Relaxed structures from a DFT study of Mg at the Σ11 (113)[1-10] symmetric tilt grain boundary in fcc Cu

They can include metastable forms and reference structures, such as a clean host or a free molecule. Learned potentials proposed many of the starting structures, and made any amorphous part.

A bicrystal and its third vector (Cu175Mg), relaxed in r2SCAN:
176
Lattice="5.0567 -8.3857 0.0001 5.0567 8.3857 0.0001 0.0003 0 24.054" pbc="T T T"
Cu 5.704 -6.263 0
Cu 1.911 -2.071 0
Cu 4.44 -2.071 0
Cu 6.968 -2.071 0.001
Cu 3.175 2.122 0.001
Cu 5.704 2.122 0.001
Cu 8.233 2.122 0.001
Cu 4.44 6.315 0.001
Cu 3.177 -3.988 1.196
Cu 5.705 -3.988 1.196
Cu 1.911 0.205 1.196
Cu 4.439 0.204 1.195
Cu 6.969 0.204 1.195
Cu 9.497 0.205 1.196
Cu 3.176 4.397 1.196
Cu 5.705 4.397 1.196
Cu 4.44 -5.905 2.206
Cu 3.176 -1.713 2.204
Cu 5.704 -1.713 2.204
Cu 8.232 -1.713 2.204
Cu 1.911 2.481 2.206
Cu 4.439 2.48 2.204
Cu 6.969 2.48 2.204
Cu 5.704 6.672 2.205
Cu 4.441 -3.617 3.331
Cu 6.967 -3.617 3.331
Cu 0.647 0.575 3.329
Cu 3.176 0.575 3.327
Cu 5.704 0.574 3.324
Cu 8.232 0.575 3.327
Cu 4.439 4.768 3.329
Cu 6.969 4.768 3.329
Cu 5.704 -5.529 4.379
Cu 1.912 -1.338 4.373
Cu 4.441 -1.338 4.375
Cu 6.966 -1.338 4.375
Cu 3.174 2.856 4.376
Cu 5.704 2.856 4.372
Cu 8.233 2.856 4.376
Cu 4.438 7.047 4.373
Cu 3.177 -3.239 5.476
Cu 5.703 -3.239 5.481
Cu 1.912 0.954 5.471
Cu 4.443 0.953 5.468
Cu 6.964 0.953 5.468
Cu 9.495 0.954 5.471
Cu 3.173 5.146 5.476
Cu 5.703 5.146 5.472
Cu 4.439 -5.147 6.54
Cu 6.967 -5.147 6.54
Cu 0.646 -0.958 6.526
Cu 3.179 -0.957 6.531
Cu 5.703 -0.957 6.538
Cu 8.228 -0.957 6.531
Cu 4.44 3.236 6.529
Cu 6.966 3.236 6.529
Cu 5.703 -7.052 7.619
Cu 1.911 -2.86 7.627
Cu 4.44 -2.856 7.643
Cu 6.966 -2.856 7.643
Cu 3.185 1.333 7.617
Cu 5.703 1.331 7.629
Cu 8.221 1.333 7.616
Cu 4.438 5.526 7.627
Cu 3.167 -4.766 8.68
Cu 5.702 -4.772 8.699
Cu 1.911 -0.582 8.667
Cu 4.438 -0.575 8.69
Cu 6.968 -0.575 8.69
Cu 9.494 -0.582 8.667
Cu 3.181 3.619 8.68
Cu 5.703 3.607 8.675
Cu 4.419 -6.685 9.762
Cu 3.164 -2.468 9.809
Cu 5.702 -2.475 9.817
Cu 8.24 -2.468 9.809
Cu 1.929 1.7 9.762
Cu 4.444 1.71 9.804
Cu 6.961 1.71 9.804
Cu 5.702 5.871 9.789
Cu 4.413 -4.377 10.819
Cu 6.99 -4.377 10.819
Cu 0.646 -0.288 10.793
Cu 3.161 -0.194 10.83
Cu 5.703 -0.203 10.829
Cu 8.244 -0.194 10.83
Cu 4.445 3.984 10.823
Cu 6.959 3.984 10.824
Mg 5.702 -6.387 12.028
Cu 1.912 -2.145 12.028
Cu 4.436 -2.113 12.027
Cu 6.968 -2.113 12.027
Cu 3.234 2.085 12.028
Cu 5.702 2.062 12.027
Cu 8.171 2.085 12.028
Cu 4.435 6.241 12.027
Cu 4.414 -4.377 13.236
Cu 6.991 -4.377 13.236
Cu 3.16 -0.194 13.225
Cu 5.702 -0.203 13.226
Cu 8.243 -0.194 13.225
Cu 4.446 3.984 13.232
Cu 6.959 3.984 13.232
Cu 0.645 -0.288 13.262
Cu 3.164 -2.468 14.246
Cu 5.703 -2.475 14.238
Cu 8.241 -2.468 14.246
Cu 4.419 -6.685 14.293
Cu 1.929 1.7 14.293
Cu 4.444 1.71 14.251
Cu 6.961 1.71 14.251
Cu 5.703 5.871 14.266
Cu 3.168 -4.766 15.375
Cu 5.703 -4.772 15.356
Cu 1.911 -0.582 15.388
Cu 4.437 -0.575 15.365
Cu 6.967 -0.575 15.365
Cu 9.494 -0.582 15.388
Cu 3.181 3.619 15.375
Cu 5.703 3.606 15.38
Cu 5.703 -7.052 16.436
Cu 1.911 -2.86 16.428
Cu 4.44 -2.856 16.412
Cu 6.966 -2.856 16.412
Cu 3.184 1.333 16.439
Cu 5.703 1.331 16.426
Cu 8.221 1.333 16.439
Cu 4.438 5.526 16.428
Cu 4.439 -5.147 17.515
Cu 6.967 -5.147 17.515
Cu 0.646 -0.958 17.529
Cu 3.179 -0.957 17.524
Cu 5.703 -0.957 17.517
Cu 8.228 -0.957 17.524
Cu 4.44 3.236 17.526
Cu 6.966 3.236 17.526
Cu 3.177 -3.239 18.579
Cu 5.704 -3.239 18.574
Cu 1.912 0.954 18.584
Cu 4.442 0.953 18.587
Cu 6.964 0.953 18.587
Cu 9.495 0.954 18.584
Cu 3.173 5.146 18.579
Cu 5.704 5.146 18.584
Cu 5.704 -5.529 19.676
Cu 1.912 -1.338 19.682
Cu 4.441 -1.338 19.68
Cu 6.966 -1.338 19.68
Cu 3.174 2.856 19.679
Cu 5.704 2.856 19.683
Cu 8.233 2.856 19.679
Cu 4.438 7.047 19.682
Cu 4.441 -3.617 20.725
Cu 6.967 -3.617 20.725
Cu 0.647 0.576 20.726
Cu 3.176 0.575 20.728
Cu 5.704 0.575 20.731
Cu 8.232 0.575 20.728
Cu 4.439 4.768 20.726
Cu 6.969 4.768 20.726
Cu 4.44 -5.905 21.849
Cu 1.911 2.481 21.849
Cu 3.176 -1.713 21.851
Cu 5.704 -1.713 21.851
Cu 8.232 -1.713 21.851
Cu 4.439 2.48 21.851
Cu 6.969 2.48 21.851
Cu 5.704 6.672 21.851
Cu 3.177 -3.988 22.859
Cu 5.704 -3.988 22.859
Cu 1.912 0.205 22.859
Cu 4.439 0.204 22.86
Cu 6.97 0.204 22.86
Cu 9.497 0.205 22.859
Cu 3.175 4.397 22.859
Cu 5.704 4.397 22.859

A bicrystal and its third vector (Cu65Mg), relaxed in r2SCAN:
66
Lattice="3.7926 -4.1928 -0.0001 3.7926 4.1928 -0.0001 -0.0005 0 24.2099" pbc="T T T"
Cu 1.904 -2.067 0.001
Cu 4.431 -2.067 0.001
Cu 3.167 2.126 0.001
Cu 1.902 0.206 1.198
Cu 4.431 0.206 1.198
Cu 6.959 0.206 1.198
Cu 3.167 -1.713 2.211
Cu 5.694 -1.713 2.211
Cu 4.431 2.481 2.211
Cu 0.638 0.577 3.338
Cu 3.166 0.577 3.336
Cu 5.695 0.577 3.336
Cu 1.903 -1.335 4.39
Cu 4.431 -1.336 4.39
Cu 3.165 2.858 4.39
Cu 3.166 -3.238 5.491
Cu 1.903 0.955 5.491
Cu 4.431 0.953 5.483
Cu 3.169 -0.954 6.56
Cu 5.692 -0.954 6.56
Cu 4.431 3.238 6.553
Cu 3.173 1.333 7.647
Cu 5.688 1.333 7.647
Cu 4.431 -2.857 7.652
Cu 1.901 -0.576 8.709
Cu 4.431 -0.576 8.737
Cu 6.96 -0.576 8.709
Cu 3.154 -2.475 9.81
Cu 1.915 1.718 9.809
Cu 4.431 1.689 9.836
Cu 0.638 -0.269 10.852
Cu 3.133 -0.178 10.888
Cu 5.728 -0.178 10.887
Mg 4.431 -2.184 12.106
Cu 3.207 2.07 12.106
Cu 5.654 2.07 12.106
Cu 3.134 -0.178 13.324
Cu 5.728 -0.178 13.324
Cu 0.639 -0.269 13.359
Cu 3.154 -2.475 14.402
Cu 1.915 1.718 14.402
Cu 4.431 1.689 14.375
Cu 1.901 -0.576 15.502
Cu 4.431 -0.576 15.475
Cu 6.961 -0.576 15.502
Cu 4.431 -2.857 16.56
Cu 3.173 1.333 16.564
Cu 5.689 1.333 16.564
Cu 3.169 -0.954 17.651
Cu 5.693 -0.954 17.651
Cu 4.431 3.238 17.659
Cu 3.166 -3.238 18.72
Cu 1.903 0.955 18.72
Cu 4.431 0.954 18.728
Cu 1.904 -1.335 19.822
Cu 4.431 -1.336 19.821
Cu 3.166 2.858 19.822
Cu 0.638 0.577 20.873
Cu 3.166 0.577 20.876
Cu 5.696 0.577 20.876
Cu 3.167 -1.713 22
Cu 5.695 -1.713 22
Cu 4.431 2.481 22.001
Cu 1.902 0.206 23.013
Cu 4.431 0.206 23.014
Cu 6.96 0.206 23.013

A bicrystal and its third vector (Cu43Mg), relaxed in r2SCAN:
{"group": "Pm", "cell": {"a": 4.379, "b": 24.236, "c": 5.057, "beta": 106.78}, "sites": [["Cu", "1a", 0.4941, 0, 0.7463], ["Cu", "1a", 0.4944, 0, 0.2463], ["Cu", "1b", 0.4951, 0.5, 0.2473], ["Cu", "2c", 0.0358, 0.4496, 0.3817], ["Cu", "2c", 0.062, 0.4473, 0.8931], ["Cu", "2c", 0.136, 0.3596, 0.6566], ["Cu", "2c", 0.1376, 0.3587, 0.1591], ["Cu", "2c", 0.2274, 0.2702, 0.9297], ["Cu", "2c", 0.2276, 0.2701, 0.4307], ["Cu", "2c", 0.3195, 0.1809, 0.7031], ["Cu", "2c", 0.3196, 0.1809, 0.2029], ["Cu", "2c", 0.4095, 0.0911, 0.4753], ["Cu", "2c", 0.4096, 0.0912, 0.9754], ["Cu", "2c", 0.5887, 0.4048, 0.5183], ["Cu", "2c", 0.5956, 0.4035, 0.024], ["Cu", "2c", 0.6812, 0.3152, 0.7931], ["Cu", "2c", 0.6817, 0.3145, 0.2943], ["Cu", "2c", 0.7729, 0.226, 0.5669], ["Cu", "2c", 0.7731, 0.2261, 0.0661], ["Cu", "2c", 0.8638, 0.1374, 0.8389], ["Cu", "2c", 0.8638, 0.1375, 0.339], ["Cu", "2c", 0.952, 0.0493, 0.6108], ["Cu", "2c", 0.9521, 0.0494, 0.111], ["Mg", "1b", 0.5261, 0.5, 0.7539]]}
